Relaxed point defects in TaNi13Al4Pd2 (P4/mmm)

Each is one defect in a periodic cell, named by the atoms that it adds and removes. Nearby atoms may have rearranged, and its site needn't be the most stable one. Unless it was free, the lattice is the bulk crystal's, which may come from another functional.

One Al vacancy (Al19Ni65Pd10Ta5, net moment 14.3 μB), relaxed in r2SCAN:
99
Lattice="-3.5968 -7.1936 0 -10.7904 -3.5968 0 -21.5807 -10.7904 -18.0146" pbc="T T T"
Ni -26.975 -16.185 -18.012
Ta -21.581 -10.79 -18.012
Ni -32.368 -19.783 -16.209
Ni -30.573 -17.987 -16.208
Ni -26.978 -17.984 -16.206
Ni -28.775 -16.185 -16.21
Ni -25.177 -16.183 -16.206
Ni -30.571 -14.387 -16.206
Ni -26.975 -14.384 -16.208
Ni -23.379 -14.387 -16.21
Ni -25.181 -12.588 -16.208
Ni -21.581 -12.59 -16.206
Ni -26.977 -16.182 -14.48
Ni -23.375 -16.185 -14.48
Ni -26.976 -12.589 -14.463
Ni -23.383 -12.59 -14.479
Ni -19.781 -12.593 -14.48
Al -21.581 -10.79 -14.451
Al -28.782 -17.981 -14.438
Al -28.767 -14.39 -14.438
Al -25.174 -14.379 -14.438
Al -21.584 -14.395 -14.438
Ni -25.169 -16.186 -12.784
Ni -21.589 -12.588 -12.784
Ni -23.378 -10.782 -12.784
Ni -19.783 -10.798 -12.784
Ni -26.961 -14.397 -12.747
Ni -23.379 -14.387 -12.747
Ni -19.798 -14.377 -12.747
Ni -25.168 -12.573 -12.747
Ni -17.984 -12.589 -12.747
Ni -17.994 -9.007 -12.747
Al -25.124 -14.364 -10.881
Al -21.634 -14.41 -10.881
Pd -16.104 -12.646 -10.886
Pd -23.321 -12.507 -10.886
Pd -19.864 -12.531 -10.886
Al -17.96 -10.844 -10.881
Pd -19.839 -9.074 -10.886
Pd -16.185 -8.992 -10.885
Al -14.411 -7.14 -10.881
Ni -23.379 -14.387 -9.026
Ni -19.812 -14.376 -9.027
Ni -21.59 -12.582 -8.994
Ni -17.984 -12.589 -9.026
Ni -19.789 -10.8 -8.993
Ni -16.156 -10.802 -9.027
Ni -21.571 -9 -8.994
Ni -17.995 -9.022 -9.027
Ni -14.376 -8.963 -9.027
Ni -12.582 -7.184 -8.994
Al -21.584 -14.392 -7.14
Pd -19.781 -12.592 -7.127
Pd -16.187 -12.585 -7.128
Al -17.979 -10.794 -7.139
Al -14.384 -10.786 -7.14
Pd -19.779 -8.991 -7.127
Pd -16.186 -8.992 -7.147
Pd -12.593 -8.993 -7.128
Al -14.392 -7.191 -7.14
Al -10.791 -7.194 -7.127
Ni -16.186 -10.787 -5.251
Ni -17.98 -8.991 -5.251
Ni -14.391 -8.993 -5.252
Ni -10.791 -8.993 -5.252
Ni -16.185 -7.198 -5.251
Ni -12.589 -7.194 -5.252
Ni -8.992 -7.194 -5.252
Ni -10.79 -5.395 -5.252
Ni -17.984 -12.589 -5.248
Ni -12.589 -10.791 -5.248
Al -14.388 -10.791 -3.569
Al -14.387 -7.195 -3.57
Al -10.791 -7.194 -3.57
Al -7.194 -7.193 -3.57
Al -7.193 -3.597 -3.57
Ni -16.185 -8.992 -3.533
Ni -12.59 -8.992 -3.536
Ni -8.992 -8.993 -3.537
Ni -12.588 -5.394 -3.536
Ni -8.991 -5.395 -3.536
Ni -14.386 -8.992 -1.802
Ni -10.791 -8.992 -1.804
Ni -12.589 -7.193 -1.803
Ni -8.992 -7.193 -1.804
Ni -5.394 -7.193 -1.802
Ni -10.79 -5.395 -1.803
Ni -7.194 -5.396 -1.802
Ni -8.993 -3.597 -1.802
Ni -5.395 -3.597 -1.804
Ni -3.596 -1.798 -1.804
Ni -12.589 -8.992 0.002
Ta -10.79 -7.195 0
Ta -7.195 -7.194 0
Ni -8.993 -5.396 0.002
Ta -7.193 -3.597 0
Ta -3.597 -3.596 0
Ni -5.395 -1.798 -0.003
Ni -1.798 -1.798 0.002
